Relaxed surfaces of Gd2CH2 (P-3m1)

Miller indices refer to the conventional cell with roughly a = 3.7 Å, c = 6.1 Å. A slab's termination, or an adsorbate's site, needn't be the most stable one. Unless it was free, the lattice is the bulk crystal's, which may come from another functional.

A (0001) slab (2 C, 4 Gd and 4 H atoms, net moment 28 μB), relaxed in r2SCAN:
10
Lattice="3.7123 0 0 -1.8561 3.2149 0 0 0 26.2734" pbc="T T F"
H 0 2.143 7.66
Gd 1.856 1.072 8.697
C 0 0 10.081
Gd 0 2.143 11.455
H 1.856 1.072 12.463
H 0 2.143 13.81
Gd 1.856 1.072 14.818
C 0 0 16.192
Gd 0 2.143 17.577
H 1.856 1.072 18.613

A (01-11) slab (4 C, 8 Gd and 8 H atoms, net moment 56 μB), relaxed in r2SCAN:
20
Lattice="3.7123 0 0 -1.8561 6.9006 0 0 0 25.5352" pbc="T T F"
H 1.856 3.777 7.596
Gd 0 5.207 8.282
C 1.856 6.795 8.69
Gd 1.856 1.656 8.81
H 0 3.091 9.277
H 0 5.254 10.508
Gd 1.856 6.672 11.071
C 1.856 1.515 11.32
Gd 0 3.196 11.641
H 1.856 4.581 12.118
H 1.856 6.814 13.417
Gd 1.856 1.298 13.894
C 0 2.979 14.216
Gd 1.856 4.722 14.464
H 0 6.14 15.027
H 1.856 1.402 16.258
Gd 0 2.837 16.726
C 1.856 4.599 16.845
Gd 0 6.187 17.254
H 0 0.716 17.94

A (01-12) slab (5 C, 10 Gd and 10 H atoms, net moment 70 μB), relaxed in r2SCAN:
25
Lattice="3.7123 0 0 0 8.8671 0 0 0 24.7946" pbc="T T F"
H 0 3.036 7.645
Gd 1.856 1.651 7.827
H 0 5.74 8.163
C 0 8.821 8.246
Gd 1.856 7.197 8.348
Gd 0 4.062 9.84
H 1.856 5.548 9.938
C 1.856 2.353 10.142
H 1.856 7.975 10.448
Gd 0 0.605 10.516
H 0 7.812 12.143
Gd 1.856 6.355 12.16
C 0 4.663 12.397
Gd 1.856 2.971 12.634
H 0 1.513 12.652
H 1.856 1.35 14.347
Gd 0 8.72 14.279
C 1.856 6.972 14.653
H 1.856 3.777 14.856
Gd 0 5.263 14.955
Gd 1.856 2.128 16.447
C 0 0.504 16.548
H 0 3.585 16.632
Gd 1.856 7.674 16.968
H 0 6.289 17.15

A (01-13) slab (6 C, 12 Gd and 12 H atoms, net moment 84 μB), relaxed in r2SCAN:
30
Lattice="3.7123 0 0 -1.8561 11.4151 0 0 0 25.7367" pbc="T T F"
H 0 3.076 7.66
Gd 1.856 1.633 8.13
C 0 0.065 8.832
Gd 0 9.877 9.245
H 1.856 5.708 9.407
H 1.856 8.443 9.384
Gd 0 4.363 9.707
C 1.856 2.708 10.306
Gd 0 1.095 10.965
H 0 8.539 11.123
H 0 11.002 11.16
Gd 1.856 7.072 11.36
C 0 5.447 11.984
Gd 1.856 3.833 12.597
H 0 2.413 12.879
H 1.856 11.169 12.858
Gd 0 9.749 13.14
C 1.856 8.135 13.753
Gd 0 6.509 14.377
H 1.856 2.58 14.577
H 1.856 5.043 14.614
Gd 0 1.072 14.771
C 0 10.874 15.43
Gd 1.856 9.219 16.03
H 0 7.874 16.33
H 0 5.139 16.353
Gd 1.856 3.705 16.492
C 0 2.102 16.905
Gd 1.856 0.534 17.606
H 1.856 10.506 18.076

A (11-21) slab (6 C, 12 Gd and 12 H atoms, net moment 84 μB), relaxed in r2SCAN:
30
Lattice="6.4299 0 0 3.2149 6.3818 0 0 0 25.6803" pbc="T T F"
H 6.063 2.85 8.135
Gd 4.566 4.639 8.182
C 6.423 5.784 8.825
Gd 5.128 0.853 9.056
H 3.786 2.781 9.289
Gd 7.568 3.996 9.813
C 3.236 5.433 10.02
Gd 2.11 0.314 10.704
H 6.365 2.095 10.699
H 4.234 1.148 11.01
H 2.231 2.569 11.319
Gd 4.335 3.422 11.524
C 6.429 4.83 12.033
Gd 8.604 6.103 12.448
H 1.095 0.624 12.686
H 5.335 1.979 12.995
Gd 7.47 2.882 13.232
C 3.216 4.155 13.647
Gd 5.31 5.563 14.156
H 4.199 0.034 14.361
H 2.196 1.455 14.67
H 6.495 0.508 14.981
Gd 4.32 2.289 14.976
C 6.408 3.552 15.66
Gd 8.506 4.988 15.868
H 5.859 6.204 16.391
Gd 1.302 1.75 16.625
C 3.222 3.201 16.856
Gd 5.078 4.345 17.498
H 3.582 6.134 17.545
